Relaxed structures from a DFT study of these cases:
- butanethiol adsorbed on 4H-SiC(0001), with one OH on each top Si atom
- the reaction OH* + BuSH → SBu* + H2O (BuSH = butanethiol) on 4H-SiC(0001), with one OH on each top Si atom

They can include metastable forms and reference structures, such as a clean host or a free molecule. Learned potentials proposed many of the starting structures, and made any amorphous part.

A slab (C48H24O12Si48), relaxed in r2SCAN+rVV10 with the first 36 atoms held:
132
Lattice="10.6518 0 0 -5.3259 9.2248 0 0 0 32.5" pbc="T T F"
H 0 0 6
H 5.326 0 6
H 2.663 1.538 6
H 7.989 1.538 6
H 0 3.075 6
H 5.326 3.075 6
H -2.663 4.613 6
H 2.663 4.613 6
H 0 6.15 6
H 5.326 6.15 6
H -2.663 7.688 6
H 2.663 7.688 6
C 0 0 7.098
C 5.326 0 7.098
C 2.663 1.537 7.098
C 7.989 1.537 7.098
C 0 3.075 7.098
C 5.326 3.075 7.098
C -2.663 4.612 7.098
C 2.663 4.612 7.098
C 0 6.15 7.098
C 5.326 6.15 7.098
C -2.663 7.687 7.098
C 2.663 7.687 7.098
Si 3.551 0 7.729
Si 8.876 0 7.729
Si 0.888 1.537 7.729
Si 6.214 1.537 7.729
Si -1.775 3.075 7.729
Si 3.551 3.075 7.729
Si 0.888 4.612 7.729
Si 6.214 4.612 7.729
Si -1.775 6.15 7.729
Si 3.551 6.15 7.729
Si -4.438 7.687 7.729
Si 0.888 7.687 7.729
C 0.888 1.538 9.617
C 6.214 1.538 9.617
C -1.775 3.074 9.617
C 3.551 3.074 9.617
C 0.888 4.613 9.617
C 6.214 4.613 9.617
C -1.775 6.149 9.617
C 3.551 6.149 9.617
C -4.438 7.688 9.617
C 0.888 7.688 9.617
C -1.775 9.224 9.617
C 3.551 9.224 9.617
Si 0 0.002 10.246
Si 5.326 0.002 10.246
Si 2.663 1.536 10.246
Si 7.989 1.536 10.246
Si 0 3.076 10.246
Si 5.326 3.076 10.246
Si -2.663 4.611 10.246
Si 2.663 4.611 10.246
Si 0 6.151 10.246
Si 5.326 6.151 10.246
Si -2.663 7.686 10.246
Si 2.663 7.686 10.246
C 0 0.004 12.129
C 5.326 0.004 12.129
C 2.663 1.533 12.129
C 7.989 1.533 12.129
C 0 3.079 12.129
C 5.326 3.079 12.129
C 2.663 4.608 12.129
C 7.989 4.608 12.129
C 0 6.154 12.129
C 5.326 6.154 12.129
C -2.663 7.683 12.129
C 2.663 7.683 12.129
Si -0.887 1.544 12.764
Si 4.439 1.544 12.764
Si 1.776 3.069 12.764
Si 7.102 3.068 12.764
Si -0.887 4.619 12.764
Si 4.439 4.619 12.764
Si 1.776 6.143 12.764
Si 7.102 6.143 12.764
Si -0.887 7.694 12.764
Si 4.439 7.694 12.764
Si -3.55 9.218 12.764
Si 1.776 9.218 12.764
C -0.882 1.554 14.656
C 4.444 1.554 14.656
C 1.781 3.058 14.656
C 7.107 3.058 14.656
C -0.882 4.629 14.656
C 4.444 4.629 14.655
C 1.781 6.133 14.656
C 7.107 6.133 14.656
C -0.882 7.704 14.656
C 4.444 7.704 14.656
C -3.545 9.208 14.655
C 1.781 9.208 14.656
Si 0.013 0.019 15.265
Si 5.338 0.019 15.265
Si 2.676 1.518 15.264
Si 8.002 1.518 15.265
Si 0.013 3.095 15.265
Si 5.338 3.094 15.265
Si -2.651 4.593 15.265
Si 2.676 4.593 15.265
Si 0.013 6.169 15.265
Si 5.338 6.169 15.265
Si -2.651 7.667 15.265
Si 2.676 7.668 15.265
O 0.116 0.097 16.913
O 5.442 0.096 16.913
O 2.778 1.441 16.913
O 8.105 1.442 16.914
O 0.116 3.171 16.913
O 5.44 3.17 16.913
O -2.547 4.516 16.913
O 2.779 4.516 16.913
O 0.116 6.246 16.913
O 5.441 6.246 16.913
O -2.548 7.59 16.913
O 2.779 7.592 16.913
H 4.642 0.459 17.325
H 9.968 0.461 17.324
H 1.977 1.078 17.323
H 7.306 1.077 17.325
H -0.684 3.536 17.324
H 4.641 3.535 17.324
H 1.979 4.153 17.325
H 7.305 4.152 17.325
H -0.684 6.609 17.325
H 4.641 6.61 17.324
H -3.347 7.226 17.323
H 1.98 7.228 17.325

A slab (C52H32O11SSi48), relaxed in r2SCAN+rVV10 with the first 36 atoms held:
144
Lattice="10.6518 0 0 -5.3259 9.2248 0 0 0 32.5" pbc="T T F"
H 0 0 6
H 5.326 0 6
H 2.663 1.538 6
H 7.989 1.538 6
H 0 3.075 6
H 5.326 3.075 6
H -2.663 4.613 6
H 2.663 4.613 6
H 0 6.15 6
H 5.326 6.15 6
H -2.663 7.688 6
H 2.663 7.688 6
C 0 0 7.098
C 5.326 0 7.098
C 2.663 1.537 7.098
C 7.989 1.537 7.098
C 0 3.075 7.098
C 5.326 3.075 7.098
C -2.663 4.612 7.098
C 2.663 4.612 7.098
C 0 6.15 7.098
C 5.326 6.15 7.098
C -2.663 7.687 7.098
C 2.663 7.687 7.098
Si 3.551 0 7.729
Si 8.876 0 7.729
Si 0.888 1.537 7.729
Si 6.214 1.537 7.729
Si -1.775 3.075 7.729
Si 3.551 3.075 7.729
Si 0.888 4.612 7.729
Si 6.214 4.612 7.729
Si -1.775 6.15 7.729
Si 3.551 6.15 7.729
Si -4.438 7.687 7.729
Si 0.888 7.687 7.729
C 0.887 1.537 9.62
C 6.216 1.538 9.615
C -1.775 3.075 9.617
C 3.549 3.072 9.615
C 0.886 4.611 9.617
C 6.214 4.616 9.615
C 3.551 6.147 9.617
C -1.776 6.152 9.616
C -4.439 7.69 9.62
C 0.89 7.687 9.615
C -1.775 9.224 9.617
C 3.553 9.224 9.619
Si 5.328 0.001 10.24
Si 2.661 1.534 10.249
Si 7.992 1.536 10.247
Si 5.326 3.077 10.239
Si -2.662 4.614 10.243
Si 2.662 4.608 10.243
Si 0 6.151 10.242
Si 5.325 6.153 10.248
Si -2.665 7.688 10.249
Si 2.666 7.685 10.246
Si 0.001 0.002 10.255
Si -0.001 3.073 10.25
C 0.001 0.004 12.148
C 5.329 0.002 12.118
C 2.661 1.531 12.134
C 7.993 1.533 12.132
C -0.002 3.074 12.138
C 5.326 3.08 12.115
C -2.662 4.613 12.123
C 2.661 4.605 12.124
C 0.001 6.153 12.121
C 5.325 6.156 12.134
C -2.666 7.687 12.136
C 2.668 7.682 12.13
Si 4.443 1.543 12.749
Si 7.1 3.075 12.749
Si -0.888 1.54 12.787
Si 1.775 3.068 12.769
Si -0.888 4.619 12.761
Si 4.436 4.615 12.755
Si 1.776 6.142 12.755
Si 7.1 6.145 12.767
Si -0.884 7.693 12.753
Si 4.439 7.694 12.78
Si -3.551 9.221 12.787
Si 1.776 9.218 12.758
C 4.457 1.552 14.627
C 7.104 3.072 14.626
C -0.882 4.63 14.649
C 4.438 4.621 14.639
C 1.781 6.131 14.64
C -0.875 7.702 14.637
C 1.781 9.207 14.644
C -0.891 1.554 14.703
C 1.78 3.058 14.662
C 7.105 6.136 14.661
C 4.442 7.698 14.686
C -3.541 9.214 14.701
Si 5.34 0.017 15.248
Si 5.342 3.092 15.244
Si -0.001 0.016 15.326
Si 2.706 1.535 15.27
Si 7.97 1.533 15.261
Si 0.012 3.104 15.281
Si -2.651 4.592 15.258
Si 2.675 4.597 15.258
Si 5.334 6.146 15.272
Si 0.016 6.169 15.251
Si -2.631 7.658 15.266
Si 2.663 7.665 15.263
O 5.422 0.1 16.898
O 2.93 1.533 16.907
O 7.929 1.526 16.896
O 0.11 3.235 16.926
O 5.449 3.151 16.891
O -2.539 4.498 16.904
O 2.774 4.547 16.908
O 5.418 6.113 16.915
O 0.123 6.256 16.9
O -2.42 7.541 16.902
O 2.713 7.566 16.91
H 7.103 1.156 17.248
H 4.625 0.51 17.275
H 4.642 3.492 17.306
H -0.688 3.641 17.304
H 7.326 4.101 17.309
H 1.964 4.204 17.317
H -0.675 6.652 17.291
H 1.899 7.181 17.277
H 2.131 1.243 17.396
H 4.614 6.424 17.355
H -3.228 7.33 17.393
S -4.921 9.211 17.465
H 3.509 9.054 18.361
C 9.742 0.324 18.692
H 9.581 1.398 18.703
H 5.672 7.127 19.409
H 3.97 7.087 19.823
C 4.873 9.02 20.044
C 4.939 7.5 20.129
H 0.516 0.228 20.318
H 9.479 0.166 20.785
C 5.296 7.008 21.524
H 5.348 5.919 21.561
H 6.267 7.398 21.839
H 4.556 7.333 22.259
